Relaxed structures from a DFT study of interstitial H in amorphous In-Ga-Zn oxide (In:Ga:Zn = 1:4:1)

They can include metastable forms and reference structures, such as a clean host or a free molecule. Learned potentials proposed many of the starting structures, and made any amorphous part.

A periodic cell (Ga48HIn12O102Zn12, charge -1), relaxed in r2SCAN:
175
Lattice="13.0809 0 0 0 13.0809 0 0 0 13.0809" pbc="T T T"
O 5.52 1.362 0.035
O 4.457 8.381 0.001
Ga 1.306 10.939 0.177
O 2.146 12.58 0.366
O 9.02 1.869 0.538
O 9.347 8.502 0.584
O 1.506 7.075 0.766
O 3.304 3.754 0.955
O 0.364 1.802 1.076
Ga 4.888 4.701 1.051
O 4.653 11.255 1.129
O 7.933 12.761 1.204
Zn 6.544 11.42 1.347
O 9.297 5.217 1.412
O 11.912 8.458 1.354
In 6.843 1.752 1.525
O 6.401 3.864 1.516
Ga 11.338 12.139 1.497
O 12.507 5.76 1.56
O 0.032 11.782 1.613
Ga 4.978 7.984 1.686
O 1.896 9.966 1.686
Ga 1.351 0.311 1.808
O 6.789 8.271 1.788
O 4.531 6.225 2.088
Ga 10.301 9.043 2.085
Ga 9.833 1.986 2.215
Ga 10.96 5.007 2.179
Ga 0.342 7.388 2.179
O 3.023 1.194 2.37
Ga 3.506 10.611 2.396
O 10.375 10.834 2.37
O 10.598 0.387 2.521
Ga 2.749 2.997 2.506
Zn 7.819 4.53 2.587
O 11.166 3.191 2.663
Ga 12.812 2.401 2.765
Zn 8.928 12.097 2.785
O 8.301 2.54 3.034
Zn 0.444 10.303 3.005
O 1.104 3.546 3.14
O 4.278 9.028 3.071
O 5.945 0.921 3.216
Ga 7.428 8.967 3.333
O 7.193 10.817 3.271
O 0.385 0.788 3.379
O 1.736 6.442 3.525
O 9.217 8.542 3.483
Ga 3.477 5.871 3.573
Ga 4.258 0.304 3.693
O 3.758 4.003 3.74
O 0.127 8.459 3.682
O 3.231 11.871 3.654
O 10.795 5.72 3.927
O 7.751 5.699 4.069
Zn 9.268 6.861 4.38
Zn 7.329 1.628 4.546
Zn 0.827 4.648 4.632
O 8.522 12.729 4.591
O 0.03 11.235 4.66
O 4.394 6.591 4.997
Ga 1.097 7.611 5.046
O 6.619 8.601 4.964
Ga 7.073 11.585 4.99
Ga 0.085 13.051 4.968
O 6.358 3.268 5.141
In 4.475 8.722 5.14
O 3.914 1.409 5.196
Ga 4.539 3.125 5.241
O 12.305 3.544 5.289
O 5.535 12.424 5.361
Ga 7.434 4.704 5.541
Ga 10.957 4.742 5.486
O 11.543 0.665 5.564
O 2.476 8.68 5.703
Ga 9.779 0.365 5.762
O 1.015 5.97 5.94
O 8.67 1.779 6.053
O 1.108 0.812 6.249
O 9.217 4.405 6.189
Ga 0.139 10.315 6.227
O 9.057 7.54 6.261
O 7.812 10.611 6.429
O 3.729 4.184 6.549
Ga 7.65 8.742 6.506
Ga 4.718 0.373 6.647
Ga 4.582 5.809 6.64
O 0.132 8.523 6.648
In 12.645 2.189 6.917
O 6.412 5.525 6.854
O 11.551 5.852 6.903
O 4.705 9.793 6.944
O 1.436 11.189 7.174
Ga 9.185 2.927 7.4
O 11.766 10.633 7.359
O 9.731 12.629 7.44
Ga 3.232 10.756 7.493
O 4.951 1.942 7.625
Ga 0.289 5.486 7.591
Ga 10.132 6.811 7.574
Zn 2.054 8.219 7.603
O 3.503 12.542 7.633
O 0.853 3.723 7.724
O 3.985 6.946 7.931
Ga 8.162 11.759 7.89
Ga 1.56 12.994 7.899
O 10.849 2.565 8.098
O 6.941 8.188 8.112
O 6.79 12.933 8.054
In 2.93 3.124 8.177
Ga 11.369 12.159 8.19
O 12.597 0.467 8.305
Zn 12.183 9.018 8.348
Ga 6.507 1.59 8.563
O 7.794 2.943 8.573
In 7.267 6.198 8.616
O 1.467 6.653 8.601
O 9.245 5.703 8.733
O 10.512 8.177 8.756
O 2.035 1.459 8.901
In 5 8.773 8.862
O 2.839 9.578 8.929
O 8.63 10.623 9.248
O 12.51 5.555 9.484
Ga 3.264 6.27 9.621
O 3.273 4.412 9.795
O 0.333 8.963 9.812
O 1.561 12.177 9.826
In 11.34 1.396 9.889
H 13.008 4.822 9.887
Ga 9.455 9.073 9.955
O 11.058 12.275 9.998
O 6.559 5.208 10.194
O 6.143 1.894 10.35
In 10.497 4.824 10.264
Ga 0.571 7.161 10.26
O 5.422 10.174 10.277
Ga 1.517 10.365 10.331
O 4.748 7.26 10.351
Zn 7.286 3.455 10.495
Ga 1.665 0.815 10.604
In 7.29 10.711 10.872
O 8.044 8.671 11.045
O 13.059 1.554 11.131
O 2.186 6.759 11.096
O 10.737 9.601 11.198
O 9.776 1.38 11.251
Ga 5.994 0.523 11.537
Ga 5.761 6.254 11.477
Ga 11.461 11.282 11.46
O 7.638 12.687 11.487
O 4.613 12.425 11.581
O 9.935 6.368 11.719
O 2.751 1.735 11.76
In 3.048 3.781 11.85
O 12.657 6.879 11.809
O 2.459 9.952 11.932
O 0.106 10.898 11.86
O 8.364 3.997 12
In 4.565 10.403 12.217
Ga 9.845 2.917 12.257
O 0.983 4.209 12.271
O 4.662 5.085 12.344
In 11.049 7.971 12.502
Ga 9.001 0.16 12.643
Ga 13.005 2.687 12.597
Zn 2.66 7.959 12.565
O 7.081 6.685 12.73
Ga 8.645 5.646 12.79
O 6.807 10.179 12.877
O 10.59 12.202 12.861
Zn 3.752 0.47 13.019
O 11.407 3.48 12.993
Ga 0.45 5.792 13.025
Ga 7.625 8.507 13.007

A periodic cell (Ga48HIn12O102Zn12, charge -1), relaxed in HSE06:
175
Lattice="13.0809 0 0 0 13.0809 0 0 0 13.0809" pbc="T T T"
O 5.529 1.312 0.043
O 4.443 8.377 0.01
Ga 1.352 10.955 0.159
O 2.136 12.618 0.325
O 8.996 1.863 0.552
O 9.337 8.494 0.589
O 1.477 7.082 0.772
O 3.292 3.74 0.937
O 0.303 1.825 1.026
Ga 4.873 4.69 1.045
O 4.653 11.244 1.122
O 7.96 12.738 1.224
Zn 6.543 11.433 1.342
O 9.265 5.204 1.427
O 11.887 8.425 1.369
In 6.825 1.745 1.531
O 6.373 3.848 1.525
Ga 11.34 12.131 1.469
O 12.476 5.751 1.565
O 0.034 11.797 1.575
Ga 1.254 0.336 1.713
Ga 4.982 7.971 1.682
O 1.935 10.057 1.718
O 6.78 8.293 1.794
O 4.514 6.214 2.081
Ga 10.282 9.027 2.089
Ga 9.775 1.959 2.248
Ga 10.925 5.008 2.197
Ga 0.313 7.371 2.187
O 10.413 10.813 2.348
O 2.909 1.215 2.357
Ga 3.567 10.616 2.437
O 10.632 0.399 2.473
Ga 2.667 3.031 2.474
O 11.11 3.185 2.65
Zn 7.801 4.477 2.612
Ga 12.751 2.397 2.722
Zn 8.968 12.067 2.763
Zn 0.441 10.309 2.991
O 5.868 0.888 3.143
O 8.237 2.46 3.071
O 1.028 3.557 3.105
O 4.276 8.995 3.076
O 0.348 0.797 3.33
Ga 7.402 8.983 3.349
O 7.14 10.825 3.333
Ga 4.159 0.405 3.549
O 1.714 6.43 3.527
O 9.19 8.543 3.482
Ga 3.456 5.881 3.565
O 3.687 4.006 3.721
O 0.141 8.466 3.672
O 3.51 11.816 3.788
O 10.767 5.708 3.949
O 7.754 5.651 4.094
Zn 9.234 6.861 4.392
Zn 0.764 4.654 4.617
O 0.066 11.263 4.645
O 8.716 12.582 4.582
Zn 7.17 1.503 4.653
Ga 0.084 0.001 4.937
O 4.385 6.567 4.994
Ga 1.09 7.616 5.046
O 6.62 8.58 4.981
Ga 7.196 11.604 5.037
O 3.907 1.421 5.135
O 6.314 3.258 5.121
In 4.482 8.691 5.137
Ga 4.502 3.154 5.199
O 12.275 3.555 5.316
Ga 10.919 4.738 5.516
O 11.568 0.69 5.566
Ga 7.423 4.654 5.555
O 6.128 12.927 5.633
O 2.49 8.656 5.696
Ga 9.817 0.351 5.764
O 0.976 5.977 5.932
O 8.661 1.722 6.045
O 1.112 0.832 6.216
O 9.194 4.354 6.218
Ga 0.146 10.338 6.208
O 9.054 7.552 6.277
O 3.722 4.172 6.547
Ga 7.641 8.739 6.525
O 7.802 10.601 6.499
Ga 4.695 0.458 6.586
Ga 4.579 5.797 6.641
O 0.142 8.549 6.625
In 12.646 2.191 6.919
O 6.4 5.491 6.859
O 11.526 5.854 6.916
O 4.713 9.803 6.907
O 1.449 11.196 7.156
O 11.793 10.653 7.348
Ga 9.162 2.853 7.402
O 9.76 12.617 7.443
Ga 3.241 10.755 7.455
O 3.52 12.54 7.505
Ga 0.276 5.491 7.589
Ga 10.129 6.835 7.593
Zn 2.053 8.221 7.598
O 4.964 1.928 7.664
O 0.843 3.729 7.728
Ga 1.573 13.001 7.85
O 3.984 6.938 7.924
Ga 8.207 11.759 7.953
O 10.835 2.506 8.088
O 6.905 8.162 8.105
In 2.921 3.144 8.182
Ga 11.399 12.171 8.187
O 12.628 0.472 8.295
Zn 12.198 9.035 8.332
O 6.892 12.839 8.497
Ga 6.495 1.525 8.629
O 7.787 2.883 8.584
In 7.251 6.187 8.603
O 1.464 6.657 8.594
O 9.225 5.755 8.751
O 10.54 8.189 8.768
O 2.067 1.451 8.853
In 4.99 8.774 8.853
O 2.863 9.593 8.899
O 8.689 10.598 9.284
O 12.507 5.585 9.483
Ga 3.252 6.279 9.614
O 3.254 4.422 9.791
O 0.364 8.976 9.791
O 1.594 12.186 9.799
In 11.326 1.397 9.883
H 12.989 4.847 9.883
Ga 9.493 9.068 9.99
O 11.106 12.279 9.995
O 6.559 5.218 10.19
In 10.475 4.826 10.258
Ga 0.565 7.174 10.256
O 4.74 7.249 10.339
O 5.442 10.122 10.294
Ga 1.533 10.383 10.326
O 6.113 1.918 10.395
Zn 7.278 3.46 10.486
Ga 1.654 0.835 10.55
In 7.292 10.727 10.843
O 13.062 1.595 11.08
O 2.177 6.774 11.085
O 8.071 8.692 11.063
O 10.781 9.585 11.225
O 9.808 1.371 11.283
Ga 6.025 0.508 11.534
Ga 5.751 6.25 11.471
Ga 11.486 11.274 11.454
O 7.654 12.669 11.533
O 4.651 12.398 11.558
O 2.747 1.754 11.7
O 9.935 6.356 11.748
In 3.036 3.791 11.836
O 12.656 6.899 11.812
O 0.14 10.919 11.847
O 2.477 9.962 11.926
O 8.358 3.998 12.003
In 4.589 10.386 12.219
Ga 9.82 2.91 12.277
O 0.982 4.227 12.276
O 4.652 5.079 12.341
Ga 12.975 2.721 12.543
In 11.037 7.953 12.522
Zn 2.652 7.952 12.567
Ga 9.014 0.15 12.661
O 7.073 6.694 12.72
Ga 8.63 5.642 12.8
O 10.597 12.183 12.845
Zn 3.748 0.466 12.92
O 6.803 10.183 12.862
O 11.389 3.509 12.951
Ga 0.423 5.801 13.028
Ga 7.626 8.519 12.99
